Relaxed structures from a DFT study of the solute Si on the (111) surface of Cu (Fm-3m); unreconstructed, with the A step (close-packed, with a square microfacet), on the vicinal (557) surface with terraces 12.4 Å wide, one Si per 7.6 Å of step

They can include metastable forms, forms that only their symmetry keeps from distorting, and reference structures, such as a clean host or a free molecule. Many lattices were held, and may come from another functional.

A slab (83 Cu and 1 Si atoms), relaxed in PBEsol with the first 42 atoms held:
84
Lattice="7.5721 0 0 3.786 12.5568 0 0 0 23.7" pbc="T T F"
Cu 3.155 8.561 5.507
Cu 5.679 8.561 5.507
Cu 8.203 8.561 5.507
Cu 4.417 10.718 5.866
Cu 6.941 10.718 5.866
Cu 9.465 10.718 5.866
Cu 1.893 0.317 6.224
Cu 4.417 0.317 6.224
Cu 6.941 0.317 6.224
Cu 3.155 2.473 6.583
Cu 5.679 2.473 6.583
Cu 8.203 2.473 6.583
Cu 1.893 4.63 6.942
Cu 4.417 4.63 6.942
Cu 6.941 4.63 6.942
Cu 3.155 6.786 7.301
Cu 5.679 6.786 7.301
Cu 8.203 6.786 7.301
Cu 4.417 8.942 7.659
Cu 6.941 8.942 7.659
Cu 9.465 8.942 7.659
Cu 5.679 11.098 8.018
Cu 8.203 11.098 8.018
Cu 10.727 11.098 8.018
Cu 0.631 0.698 8.377
Cu 3.155 0.698 8.377
Cu 5.679 0.698 8.377
Cu 1.893 2.854 8.736
Cu 4.417 2.854 8.736
Cu 6.941 2.854 8.736
Cu 3.155 5.01 9.094
Cu 5.679 5.01 9.094
Cu 8.203 5.01 9.094
Cu 4.417 7.166 9.453
Cu 6.941 7.166 9.453
Cu 9.465 7.166 9.453
Cu 3.155 9.322 9.812
Cu 5.679 9.322 9.812
Cu 8.203 9.322 9.812
Cu 4.417 11.479 10.171
Cu 6.941 11.479 10.171
Cu 9.465 11.479 10.171
Cu 1.893 1.078 10.509
Cu 4.417 1.078 10.509
Cu 6.941 1.078 10.508
Cu 3.155 3.24 10.867
Cu 5.679 3.239 10.866
Cu 8.203 3.239 10.866
Cu 1.892 5.404 11.24
Cu 4.418 5.404 11.24
Cu 6.941 5.408 11.238
Cu 3.155 7.54 11.601
Cu 5.673 7.549 11.614
Cu 8.209 7.549 11.614
Cu 4.41 9.714 11.937
Cu 9.472 9.714 11.937
Cu 6.941 9.707 11.962
Cu 5.685 11.869 12.301
Cu 8.197 11.869 12.301
Cu 10.727 11.859 12.287
Cu 0.629 1.461 12.648
Cu 3.155 1.472 12.646
Cu 5.681 1.461 12.648
Cu 1.891 3.653 12.987
Cu 4.419 3.653 12.987
Cu 6.941 3.657 12.986
Cu 3.155 5.814 13.435
Cu 5.675 5.821 13.439
Cu 8.207 5.821 13.439
Cu 6.941 7.96 13.731
Cu 4.401 7.982 13.755
Cu 9.481 7.982 13.755
Si 3.155 10.095 14.084
Cu 5.665 10.094 14.096
Cu 8.217 10.094 14.096
Cu 4.405 12.205 14.437
Cu 6.941 12.23 14.424
Cu 9.477 12.205 14.437
Cu 1.888 1.791 14.767
Cu 4.422 1.791 14.767
Cu 6.941 1.8 14.765
Cu 3.155 3.901 15.044
Cu 5.679 3.906 15.043
Cu 8.203 3.906 15.043

A slab (83 Cu and 1 Si atoms), relaxed in PBEsol with the first 42 atoms held:
84
Lattice="7.5721 0 0 3.786 12.5568 0 0 0 23.7" pbc="T T F"
Cu 3.155 8.561 5.507
Cu 5.679 8.561 5.507
Cu 8.203 8.561 5.507
Cu 4.417 10.718 5.866
Cu 6.941 10.718 5.866
Cu 9.465 10.718 5.866
Cu 1.893 0.317 6.224
Cu 4.417 0.317 6.224
Cu 6.941 0.317 6.224
Cu 3.155 2.473 6.583
Cu 5.679 2.473 6.583
Cu 8.203 2.473 6.583
Cu 1.893 4.63 6.942
Cu 4.417 4.63 6.942
Cu 6.941 4.63 6.942
Cu 3.155 6.786 7.301
Cu 5.679 6.786 7.301
Cu 8.203 6.786 7.301
Cu 4.417 8.942 7.659
Cu 6.941 8.942 7.659
Cu 9.465 8.942 7.659
Cu 5.679 11.098 8.018
Cu 8.203 11.098 8.018
Cu 10.727 11.098 8.018
Cu 0.631 0.698 8.377
Cu 3.155 0.698 8.377
Cu 5.679 0.698 8.377
Cu 1.893 2.854 8.736
Cu 4.417 2.854 8.736
Cu 6.941 2.854 8.736
Cu 3.155 5.01 9.094
Cu 5.679 5.01 9.094
Cu 8.203 5.01 9.094
Cu 4.417 7.166 9.453
Cu 6.941 7.166 9.453
Cu 9.465 7.166 9.453
Cu 3.155 9.322 9.812
Cu 5.679 9.322 9.812
Cu 8.203 9.322 9.812
Cu 4.417 11.479 10.171
Cu 6.941 11.479 10.171
Cu 9.465 11.479 10.171
Cu 1.894 1.075 10.509
Cu 4.417 1.081 10.507
Cu 6.94 1.075 10.509
Cu 3.155 3.239 10.862
Cu 5.679 3.239 10.862
Cu 8.203 3.227 10.857
Cu 4.417 5.405 11.25
Cu 1.883 5.408 11.251
Cu 6.951 5.408 11.251
Cu 3.161 7.55 11.606
Cu 5.673 7.55 11.606
Cu 8.203 7.551 11.59
Cu 4.417 9.711 11.957
Cu 6.941 9.706 11.958
Cu 9.465 9.706 11.958
Cu 5.68 11.869 12.304
Cu 8.203 11.872 12.299
Cu 10.726 11.869 12.304
Cu 0.631 1.468 12.646
Cu 3.155 1.473 12.645
Cu 5.679 1.473 12.645
Cu 1.897 3.65 12.977
Cu 6.937 3.65 12.977
Cu 4.417 3.655 12.988
Cu 3.144 5.806 13.46
Cu 5.69 5.806 13.46
Si 8.203 5.847 13.457
Cu 6.95 7.935 13.748
Cu 9.456 7.935 13.748
Cu 4.417 7.959 13.734
Cu 3.149 10.085 14.087
Cu 5.685 10.085 14.087
Cu 8.203 10.096 14.082
Cu 4.417 12.221 14.426
Cu 6.938 12.228 14.426
Cu 9.468 12.228 14.426
Cu 1.883 1.806 14.771
Cu 4.417 1.789 14.769
Cu 6.951 1.806 14.771
Cu 8.203 3.969 15.012
Cu 3.163 3.888 15.056
Cu 5.671 3.888 15.056

A slab (83 Cu and 1 Si atoms), relaxed in PBEsol with the first 42 atoms held:
84
Lattice="7.5721 0 0 3.786 12.5568 0 0 0 23.7" pbc="T T F"
Cu 3.155 8.561 5.507
Cu 5.679 8.561 5.507
Cu 8.203 8.561 5.507
Cu 4.417 10.718 5.866
Cu 6.941 10.718 5.866
Cu 9.465 10.718 5.866
Cu 1.893 0.317 6.224
Cu 4.417 0.317 6.224
Cu 6.941 0.317 6.224
Cu 3.155 2.473 6.583
Cu 5.679 2.473 6.583
Cu 8.203 2.473 6.583
Cu 1.893 4.63 6.942
Cu 4.417 4.63 6.942
Cu 6.941 4.63 6.942
Cu 3.155 6.786 7.301
Cu 5.679 6.786 7.301
Cu 8.203 6.786 7.301
Cu 4.417 8.942 7.659
Cu 6.941 8.942 7.659
Cu 9.465 8.942 7.659
Cu 5.679 11.098 8.018
Cu 8.203 11.098 8.018
Cu 10.727 11.098 8.018
Cu 0.631 0.698 8.377
Cu 3.155 0.698 8.377
Cu 5.679 0.698 8.377
Cu 1.893 2.854 8.736
Cu 4.417 2.854 8.736
Cu 6.941 2.854 8.736
Cu 3.155 5.01 9.094
Cu 5.679 5.01 9.094
Cu 8.203 5.01 9.094
Cu 4.417 7.166 9.453
Cu 6.941 7.166 9.453
Cu 9.465 7.166 9.453
Cu 3.155 9.322 9.812
Cu 5.679 9.322 9.812
Cu 8.203 9.322 9.812
Cu 4.417 11.479 10.171
Cu 6.941 11.479 10.171
Cu 9.465 11.479 10.171
Cu 1.892 1.078 10.511
Cu 4.417 1.077 10.514
Cu 6.942 1.078 10.511
Cu 8.203 3.239 10.845
Cu 3.162 3.236 10.863
Cu 5.672 3.236 10.863
Cu 1.892 5.407 11.24
Cu 4.417 5.394 11.244
Cu 6.942 5.407 11.24
Cu 3.155 7.545 11.608
Cu 5.679 7.545 11.608
Cu 8.203 7.53 11.624
Cu 4.417 9.708 11.954
Cu 6.94 9.708 11.952
Cu 9.466 9.708 11.952
Cu 5.679 11.873 12.304
Cu 8.203 11.868 12.303
Cu 10.727 11.873 12.304
Cu 0.631 1.477 12.643
Cu 3.157 1.474 12.651
Cu 5.677 1.474 12.651
Cu 1.893 3.649 12.95
Cu 6.941 3.649 12.95
Cu 4.417 3.654 13.015
Cu 3.166 5.82 13.43
Cu 5.668 5.82 13.43
Cu 8.203 5.775 13.51
Cu 4.417 7.967 13.739
Cu 6.942 7.953 13.735
Cu 9.464 7.953 13.735
Cu 3.151 10.096 14.083
Cu 5.683 10.096 14.083
Cu 8.203 10.093 14.084
Cu 4.417 12.222 14.427
Cu 6.945 12.235 14.427
Cu 9.461 12.235 14.427
Cu 1.889 1.792 14.782
Cu 4.417 1.827 14.773
Cu 6.945 1.792 14.782
Si 8.203 3.828 15.011
Cu 3.097 3.932 15.053
Cu 5.737 3.932 15.053

A slab (84 Cu and 1 Si atoms), relaxed in PBEsol with the first 42 atoms held:
85
Lattice="7.5721 0 0 3.786 12.5568 0 0 0 23.7" pbc="T T F"
Cu 3.155 8.561 5.507
Cu 5.679 8.561 5.507
Cu 8.203 8.561 5.507
Cu 4.417 10.718 5.866
Cu 6.941 10.718 5.866
Cu 9.465 10.718 5.866
Cu 1.893 0.317 6.224
Cu 4.417 0.317 6.224
Cu 6.941 0.317 6.224
Cu 3.155 2.473 6.583
Cu 5.679 2.473 6.583
Cu 8.203 2.473 6.583
Cu 1.893 4.63 6.942
Cu 4.417 4.63 6.942
Cu 6.941 4.63 6.942
Cu 3.155 6.786 7.301
Cu 5.679 6.786 7.301
Cu 8.203 6.786 7.301
Cu 4.417 8.942 7.659
Cu 6.941 8.942 7.659
Cu 9.465 8.942 7.659
Cu 5.679 11.098 8.018
Cu 8.203 11.098 8.018
Cu 10.727 11.098 8.018
Cu 0.631 0.698 8.377
Cu 3.155 0.698 8.377
Cu 5.679 0.698 8.377
Cu 1.893 2.854 8.736
Cu 4.417 2.854 8.736
Cu 6.941 2.854 8.736
Cu 3.155 5.01 9.094
Cu 5.679 5.01 9.094
Cu 8.203 5.01 9.094
Cu 4.417 7.166 9.453
Cu 6.941 7.166 9.453
Cu 9.465 7.166 9.453
Cu 3.155 9.322 9.812
Cu 5.679 9.322 9.812
Cu 8.203 9.322 9.812
Cu 4.417 11.479 10.171
Cu 6.941 11.479 10.171
Cu 9.465 11.479 10.171
Cu 1.893 1.077 10.513
Cu 4.417 1.077 10.513
Cu 6.941 1.079 10.512
Cu 3.155 3.235 10.872
Cu 5.679 3.238 10.865
Cu 8.203 3.238 10.865
Cu 1.901 5.397 11.222
Cu 4.409 5.397 11.222
Cu 6.941 5.406 11.24
Cu 3.155 7.541 11.62
Cu 5.685 7.556 11.605
Cu 8.197 7.556 11.605
Cu 4.419 9.704 11.958
Cu 6.941 9.682 11.977
Cu 9.463 9.704 11.958
Cu 5.679 11.865 12.304
Cu 8.203 11.865 12.304
Cu 10.727 11.866 12.301
Cu 0.629 1.471 12.649
Cu 3.155 1.467 12.648
Cu 5.681 1.471 12.649
Cu 1.889 3.639 13.001
Cu 4.421 3.639 13.001
Cu 6.941 3.648 12.989
Cu 3.155 5.8 13.421
Cu 5.605 5.817 13.368
Cu 8.277 5.817 13.368
Cu 4.411 7.974 13.752
Cu 9.471 7.974 13.752
Cu 6.941 7.916 13.865
Cu 3.155 10.112 14.086
Cu 5.682 10.101 14.088
Cu 8.2 10.101 14.088
Cu 4.417 12.241 14.431
Cu 6.941 12.24 14.431
Cu 9.465 12.241 14.431
Cu 1.884 1.818 14.772
Cu 4.426 1.818 14.772
Cu 6.941 1.828 14.77
Cu 3.155 3.911 15.061
Cu 5.67 3.974 15.11
Cu 8.212 3.974 15.11
Si 6.941 5.966 15.273

A slab (84 Cu and 1 Si atoms), relaxed in PBEsol with the first 42 atoms held:
85
Lattice="7.5721 0 0 3.786 12.5568 0 0 0 23.7" pbc="T T F"
Cu 3.155 8.561 5.507
Cu 5.679 8.561 5.507
Cu 8.203 8.561 5.507
Cu 4.417 10.718 5.866
Cu 6.941 10.718 5.866
Cu 9.465 10.718 5.866
Cu 1.893 0.317 6.224
Cu 4.417 0.317 6.224
Cu 6.941 0.317 6.224
Cu 3.155 2.473 6.583
Cu 5.679 2.473 6.583
Cu 8.203 2.473 6.583
Cu 1.893 4.63 6.942
Cu 4.417 4.63 6.942
Cu 6.941 4.63 6.942
Cu 3.155 6.786 7.301
Cu 5.679 6.786 7.301
Cu 8.203 6.786 7.301
Cu 4.417 8.942 7.659
Cu 6.941 8.942 7.659
Cu 9.465 8.942 7.659
Cu 5.679 11.098 8.018
Cu 8.203 11.098 8.018
Cu 10.727 11.098 8.018
Cu 0.631 0.698 8.377
Cu 3.155 0.698 8.377
Cu 5.679 0.698 8.377
Cu 1.893 2.854 8.736
Cu 4.417 2.854 8.736
Cu 6.941 2.854 8.736
Cu 3.155 5.01 9.094
Cu 5.679 5.01 9.094
Cu 8.203 5.01 9.094
Cu 4.417 7.166 9.453
Cu 6.941 7.166 9.453
Cu 9.465 7.166 9.453
Cu 3.155 9.322 9.812
Cu 5.679 9.322 9.812
Cu 8.203 9.322 9.812
Cu 4.417 11.479 10.171
Cu 6.941 11.479 10.171
Cu 9.465 11.479 10.171
Cu 1.894 1.076 10.513
Cu 4.417 1.075 10.516
Cu 6.941 1.076 10.513
Cu 3.156 3.236 10.867
Cu 5.678 3.236 10.867
Cu 8.203 3.247 10.86
Cu 1.897 5.403 11.24
Cu 4.417 5.405 11.24
Cu 6.937 5.403 11.24
Cu 3.161 7.549 11.621
Cu 5.673 7.549 11.621
Cu 8.203 7.539 11.607
Cu 4.417 9.711 11.948
Cu 6.948 9.701 11.932
Cu 9.458 9.701 11.932
Cu 5.676 11.863 12.303
Cu 8.203 11.858 12.324
Cu 10.73 11.863 12.303
Cu 0.631 1.478 12.635
Cu 3.154 1.456 12.654
Cu 5.68 1.456 12.654
Cu 4.417 3.648 12.986
Cu 1.896 3.652 12.989
Cu 6.938 3.652 12.989
Cu 3.161 5.815 13.435
Cu 5.673 5.815 13.435
Cu 8.203 5.803 13.427
Cu 6.95 7.939 13.735
Cu 9.456 7.939 13.735
Cu 4.417 7.971 13.794
Cu 3.093 10.069 14.07
Cu 5.741 10.069 14.07
Cu 8.203 10.08 14.079
Cu 4.417 12.287 14.446
Cu 6.935 12.222 14.467
Cu 9.471 12.222 14.467
Cu 1.897 1.824 14.77
Cu 4.417 1.799 14.769
Cu 6.937 1.824 14.77
Cu 3.161 3.918 15.046
Cu 5.673 3.918 15.046
Cu 8.203 3.926 15.048
Si 4.417 10.487 15.868

A slab (84 Cu and 1 Si atoms), relaxed in PBEsol with the first 42 atoms held:
85
Lattice="7.5721 0 0 3.786 12.5568 0 0 0 23.7" pbc="T T F"
Cu 3.155 8.561 5.507
Cu 5.679 8.561 5.507
Cu 8.203 8.561 5.507
Cu 4.417 10.718 5.866
Cu 6.941 10.718 5.866
Cu 9.465 10.718 5.866
Cu 1.893 0.317 6.224
Cu 4.417 0.317 6.224
Cu 6.941 0.317 6.224
Cu 3.155 2.473 6.583
Cu 5.679 2.473 6.583
Cu 8.203 2.473 6.583
Cu 1.893 4.63 6.942
Cu 4.417 4.63 6.942
Cu 6.941 4.63 6.942
Cu 3.155 6.786 7.301
Cu 5.679 6.786 7.301
Cu 8.203 6.786 7.301
Cu 4.417 8.942 7.659
Cu 6.941 8.942 7.659
Cu 9.465 8.942 7.659
Cu 5.679 11.098 8.018
Cu 8.203 11.098 8.018
Cu 10.727 11.098 8.018
Cu 0.631 0.698 8.377
Cu 3.155 0.698 8.377
Cu 5.679 0.698 8.377
Cu 1.893 2.854 8.736
Cu 4.417 2.854 8.736
Cu 6.941 2.854 8.736
Cu 3.155 5.01 9.094
Cu 5.679 5.01 9.094
Cu 8.203 5.01 9.094
Cu 4.417 7.166 9.453
Cu 6.941 7.166 9.453
Cu 9.465 7.166 9.453
Cu 3.155 9.322 9.812
Cu 5.679 9.322 9.812
Cu 8.203 9.322 9.812
Cu 4.417 11.479 10.171
Cu 6.941 11.479 10.171
Cu 9.465 11.479 10.171
Cu 1.893 1.076 10.511
Cu 4.417 1.081 10.507
Cu 6.941 1.081 10.507
Cu 3.155 3.238 10.866
Cu 5.679 3.235 10.867
Cu 8.203 3.238 10.866
Cu 1.893 5.407 11.245
Cu 4.419 5.402 11.24
Cu 6.939 5.402 11.24
Cu 3.16 7.543 11.602
Cu 5.679 7.545 11.634
Cu 8.198 7.543 11.602
Cu 4.422 9.703 11.945
Cu 6.936 9.703 11.945
Cu 9.465 9.707 11.94
Cu 5.679 11.858 12.306
Cu 8.202 11.868 12.299
Cu 10.728 11.868 12.299
Cu 0.631 1.466 12.644
Cu 3.155 1.466 12.644
Cu 5.679 1.455 12.651
Cu 1.893 3.644 12.987
Cu 4.419 3.646 12.987
Cu 6.939 3.646 12.987
Cu 3.163 5.792 13.431
Cu 5.679 5.812 13.438
Cu 8.195 5.792 13.431
Cu 9.465 7.899 13.726
Cu 4.411 7.957 13.773
Cu 6.948 7.957 13.773
Cu 3.215 10.126 14.087
Cu 5.679 10.107 14.086
Cu 8.143 10.126 14.087
Cu 4.425 12.252 14.433
Cu 6.933 12.252 14.433
Cu 9.465 12.209 14.467
Cu 1.893 1.808 14.773
Cu 4.422 1.798 14.77
Cu 6.936 1.798 14.77
Cu 3.158 3.902 15.047
Cu 5.679 3.91 15.044
Cu 8.2 3.902 15.047
Si 9.465 9.138 15.646
